Relaxed surfaces of FePd (C2/m)

Miller indices refer to the conventional cell with roughly a = 7.8 Å, b = 7.8 Å, c = 5.8 Å, beta = 109.5°. A slab's termination, or an adsorbate's site, needn't be the most stable one. Unless it was free, the lattice is the bulk crystal's, which may come from another functional.

A (11-1) slab (12 Fe and 12 Pd atoms, net moment 39.7 μB), relaxed in RPBE:
24
Lattice="5.4679 0 0 -1.5409 7.0792 0 0 0 21.0907" pbc="T T F"
Pd 2.769 1.509 7.196
Pd 1.357 4.05 7.161
Pd 4.073 4.058 7.189
Fe 0.053 1.66 7.301
Fe -0.089 6.346 7.274
Fe 2.879 6.46 7.46
Fe 1.134 0.684 9.289
Fe 4.024 0.819 9.441
Fe 3.889 5.429 9.45
Pd 1.171 5.599 9.4
Pd 2.598 3.035 9.493
Pd -0.136 3.121 9.507
Pd 2.608 0.143 11.597
Pd 5.342 0.057 11.584
Fe -0.224 4.828 11.641
Fe 1.182 2.359 11.65
Pd 2.494 4.658 11.691
Fe 4.072 2.494 11.801
Fe 0.786 3.797 13.631
Fe -0.315 1.519 13.79
Fe 3.754 3.912 13.817
Pd 2.437 1.669 13.895
Pd -0.408 6.2 13.902
Pd 2.308 6.208 13.93
